Relaxed surfaces of TlSmMo2O8 (P4/nnc)

Miller indices refer to the conventional cell with roughly a = 6.4 Å, c = 9.6 Å. A slab's termination, or an adsorbate's site, needn't be the most stable one. Unless it was free, the lattice is the bulk crystal's, which may come from another functional.

A (100) slab (8 Mo, 32 O, 4 Sm and 4 Tl atoms), relaxed in r2SCAN:
48
Lattice="6.2562 0 0 0 9.4918 0 0 0 27.2949" pbc="T T F"
O 2.261 5.6 7.703
O 0.867 8.638 7.703
O 3.142 0.869 8.202
O 6.242 3.877 8.202
Mo 1.691 0.06 8.891
Mo 1.437 4.686 8.891
Tl 4.692 7.119 8.903
Sm 4.692 2.373 9.143
O 0.478 1.235 9.533
O 2.65 3.511 9.533
O 0.859 5.821 10.147
O 2.27 8.417 10.147
O 3.967 1.097 10.954
O 5.418 3.649 10.954
O 3.473 5.748 11.338
O 5.912 8.49 11.338
Tl 1.564 2.373 11.989
Sm 1.564 7.119 12.006
Mo 4.694 4.755 12.142
Mo 4.691 9.482 12.142
O 5.907 5.85 12.813
O 3.478 8.388 12.813
O 5.398 1.029 13.381
O 3.986 3.717 13.381
O 2.27 5.774 13.914
O 0.858 8.463 13.914
O 2.779 1.104 14.482
O 0.35 3.642 14.482
Mo 1.566 0.009 15.153
Mo 1.563 4.737 15.153
Sm 4.692 2.373 15.289
Tl 4.692 7.119 15.306
O 0.344 1.002 15.957
O 2.784 3.744 15.957
O 0.839 5.843 16.341
O 2.289 8.394 16.341
O 3.987 1.075 17.148
O 5.398 3.671 17.148
O 3.606 5.981 17.762
O 5.779 8.257 17.762
Sm 1.564 7.119 18.152
Tl 1.564 2.373 18.391
Mo 4.819 4.806 18.403
Mo 4.565 9.432 18.403
O 0.014 5.614 19.093
O 3.114 8.623 19.093
O 5.389 0.854 19.591
O 3.995 3.892 19.591

A (100) slab with OH added as an adsorbate (1 H, 8 Mo, 33 O, 4 Sm and 4 Tl atoms, net moment 1 μB), relaxed in r2SCAN with the first 34 atoms held:
50
Lattice="6.2562 0 0 0 9.4918 0 0 0 27.2949" pbc="T T F"
O 2.261 5.6 6.453
O 0.867 8.638 6.453
O 3.142 0.869 6.952
O 6.242 3.877 6.952
Mo 1.691 0.06 7.641
Mo 1.437 4.686 7.641
Tl 4.692 7.119 7.653
Sm 4.692 2.373 7.893
O 0.478 1.235 8.283
O 2.65 3.511 8.283
O 0.859 5.821 8.897
O 2.27 8.417 8.897
O 3.967 1.097 9.704
O 5.418 3.649 9.704
O 3.473 5.748 10.088
O 5.912 8.49 10.088
Tl 1.564 2.373 10.739
Sm 1.564 7.119 10.756
Mo 4.694 4.755 10.892
Mo 4.691 9.482 10.892
O 5.907 5.85 11.563
O 3.478 8.388 11.563
O 5.398 1.029 12.131
O 3.986 3.717 12.131
O 2.27 5.774 12.664
O 0.858 8.463 12.664
O 2.779 1.104 13.232
O 0.35 3.642 13.232
Mo 1.566 0.009 13.903
Mo 1.563 4.737 13.903
Sm 4.692 2.373 14.039
Tl 4.692 7.119 14.056
O 0.344 1.002 14.707
O 2.784 3.744 14.707
O 0.871 5.836 15.111
O 2.295 8.435 15.127
O 5.348 3.685 15.888
O 4.084 1.02 15.982
O 5.711 8.194 16.118
O 3.519 5.916 16.694
Sm 1.523 7.189 16.956
Tl 1.641 2.553 17.099
Mo 4.781 9.348 17.119
Mo 4.811 4.768 17.209
O 0.029 5.585 17.823
O 3.379 8.594 17.865
O 5.708 1.091 18.141
O 4.119 3.776 18.423
O 0.138 8.507 18.481
H 0.199 8.871 19.37

A (100) slab with OH added as an adsorbate (1 H, 8 Mo, 33 O, 4 Sm and 4 Tl atoms, net moment 1 μB), relaxed in r2SCAN with the first 34 atoms held:
50
Lattice="6.2562 0 0 0 9.4918 0 0 0 27.2949" pbc="T T F"
O 2.261 5.6 6.453
O 0.867 8.638 6.453
O 3.142 0.869 6.952
O 6.242 3.877 6.952
Mo 1.691 0.06 7.641
Mo 1.437 4.686 7.641
Tl 4.692 7.119 7.653
Sm 4.692 2.373 7.893
O 0.478 1.235 8.283
O 2.65 3.511 8.283
O 0.859 5.821 8.897
O 2.27 8.417 8.897
O 3.967 1.097 9.704
O 5.418 3.649 9.704
O 3.473 5.748 10.088
O 5.912 8.49 10.088
Tl 1.564 2.373 10.739
Sm 1.564 7.119 10.756
Mo 4.694 4.755 10.892
Mo 4.691 9.482 10.892
O 5.907 5.85 11.563
O 3.478 8.388 11.563
O 5.398 1.029 12.131
O 3.986 3.717 12.131
O 2.27 5.774 12.664
O 0.858 8.463 12.664
O 2.779 1.104 13.232
O 0.35 3.642 13.232
Mo 1.566 0.009 13.903
Mo 1.563 4.737 13.903
Sm 4.692 2.373 14.039
Tl 4.692 7.119 14.056
O 0.344 1.002 14.707
O 2.784 3.744 14.707
O 0.846 5.845 15.093
O 2.301 8.416 15.101
O 4.081 0.988 15.941
O 5.368 3.669 15.927
O 5.612 8.127 16.129
O 3.531 5.905 16.645
Sm 1.531 7.161 16.907
Mo 4.809 4.783 17.205
Mo 4.753 9.422 17.171
Tl 1.357 2.105 17.307
O 0.391 9.071 17.693
O 6.235 5.662 17.833
O 3.406 8.555 17.862
O 5.182 1.331 18.424
H 4.619 2.137 18.474
O 4.123 3.797 18.45

A (100) slab with OH added as an adsorbate (1 H, 8 Mo, 33 O, 4 Sm and 4 Tl atoms, net moment 1 μB), relaxed in r2SCAN with the first 34 atoms held:
50
Lattice="6.2562 0 0 0 9.4918 0 0 0 27.2949" pbc="T T F"
O 2.261 5.6 6.453
O 0.867 8.638 6.453
O 3.142 0.869 6.952
O 6.242 3.877 6.952
Mo 1.691 0.06 7.641
Mo 1.437 4.686 7.641
Tl 4.692 7.119 7.653
Sm 4.692 2.373 7.893
O 0.478 1.235 8.283
O 2.65 3.511 8.283
O 0.859 5.821 8.897
O 2.27 8.417 8.897
O 3.967 1.097 9.704
O 5.418 3.649 9.704
O 3.473 5.748 10.088
O 5.912 8.49 10.088
Tl 1.564 2.373 10.739
Sm 1.564 7.119 10.756
Mo 4.694 4.755 10.892
Mo 4.691 9.482 10.892
O 5.907 5.85 11.563
O 3.478 8.388 11.563
O 5.398 1.029 12.131
O 3.986 3.717 12.131
O 2.27 5.774 12.664
O 0.858 8.463 12.664
O 2.779 1.104 13.232
O 0.35 3.642 13.232
Mo 1.566 0.009 13.903
Mo 1.563 4.737 13.903
Sm 4.692 2.373 14.039
Tl 4.692 7.119 14.056
O 0.344 1.002 14.707
O 2.784 3.744 14.707
O 0.822 5.852 15.086
O 2.278 8.425 15.145
O 4.111 1.103 15.948
O 5.298 3.716 15.872
O 5.663 8.237 16.542
O 3.548 5.918 16.794
Sm 1.571 7.017 16.938
Mo 4.634 0.016 17.194
Mo 4.812 4.698 17.257
O 0.009 5.564 17.866
O 3.114 8.83 17.933
O 5.6 0.849 18.422
O 4.179 3.691 18.485
O 1.025 7.706 19.189
Tl 1.456 0.388 19.289
H 0.159 7.407 19.492

A (100) slab (8 Mo, 32 O, 4 Sm and 4 Tl atoms), relaxed in HSE06+D4 with the first 34 atoms held:
48
Lattice="6.2562 0 0 0 9.4918 0 0 0 27.2949" pbc="T T F"
O 2.261 5.6 6.453
O 0.867 8.638 6.453
O 3.142 0.869 6.952
O 6.242 3.877 6.952
Mo 1.691 0.06 7.641
Mo 1.437 4.686 7.641
Tl 4.692 7.119 7.653
Sm 4.692 2.373 7.893
O 0.478 1.235 8.283
O 2.65 3.511 8.283
O 0.859 5.821 8.897
O 2.27 8.417 8.897
O 3.967 1.097 9.704
O 5.418 3.649 9.704
O 3.473 5.748 10.088
O 5.912 8.49 10.088
Tl 1.564 2.373 10.739
Sm 1.564 7.119 10.756
Mo 4.694 4.755 10.892
Mo 4.691 9.482 10.892
O 5.907 5.85 11.563
O 3.478 8.388 11.563
O 5.398 1.029 12.131
O 3.986 3.717 12.131
O 2.27 5.774 12.664
O 0.858 8.463 12.664
O 2.779 1.104 13.232
O 0.35 3.642 13.232
Mo 1.566 0.009 13.903
Mo 1.563 4.737 13.903
Sm 4.692 2.373 14.039
Tl 4.692 7.119 14.056
O 0.344 1.002 14.707
O 2.784 3.744 14.707
O 0.86 5.836 15.082
O 2.269 8.401 15.082
O 4.017 1.052 15.888
O 5.367 3.694 15.888
O 3.599 5.972 16.536
O 5.786 8.265 16.536
Sm 1.564 7.119 16.89
Tl 1.564 2.373 17.136
Mo 4.815 4.81 17.151
Mo 4.569 9.428 17.151
O 0.011 5.612 17.812
O 3.117 8.625 17.812
O 5.362 0.851 18.338
O 4.022 3.895 18.338

A (100) slab with OH added as an adsorbate (1 H, 8 Mo, 33 O, 4 Sm and 4 Tl atoms, net moment 1 μB), relaxed in HSE06+D4 with the first 34 atoms held:
50
Lattice="6.2562 0 0 0 9.4918 0 0 0 27.2949" pbc="T T F"
O 2.261 5.6 6.453
O 0.867 8.638 6.453
O 3.142 0.869 6.952
O 6.242 3.877 6.952
Mo 1.691 0.06 7.641
Mo 1.437 4.686 7.641
Tl 4.692 7.119 7.653
Sm 4.692 2.373 7.893
O 0.478 1.235 8.283
O 2.65 3.511 8.283
O 0.859 5.821 8.897
O 2.27 8.417 8.897
O 3.967 1.097 9.704
O 5.418 3.649 9.704
O 3.473 5.748 10.088
O 5.912 8.49 10.088
Tl 1.564 2.373 10.739
Sm 1.564 7.119 10.756
Mo 4.694 4.755 10.892
Mo 4.691 9.482 10.892
O 5.907 5.85 11.563
O 3.478 8.388 11.563
O 5.398 1.029 12.131
O 3.986 3.717 12.131
O 2.27 5.774 12.664
O 0.858 8.463 12.664
O 2.779 1.104 13.232
O 0.35 3.642 13.232
Mo 1.566 0.009 13.903
Mo 1.563 4.737 13.903
Sm 4.692 2.373 14.039
Tl 4.692 7.119 14.056
O 0.344 1.002 14.707
O 2.784 3.744 14.707
O 0.891 5.833 15.099
O 2.268 8.439 15.111
O 5.333 3.71 15.911
O 4.129 0.987 15.961
O 5.644 8.147 16.204
O 3.526 5.903 16.703
Sm 1.539 7.166 16.933
Tl 1.428 2.176 17.215
Mo 4.808 4.785 17.214
Mo 4.775 9.435 17.199
O 0.406 9.073 17.739
O 6.242 5.645 17.816
O 3.426 8.584 17.864
O 5.203 1.33 18.441
O 4.146 3.785 18.44
H 4.641 2.132 18.501
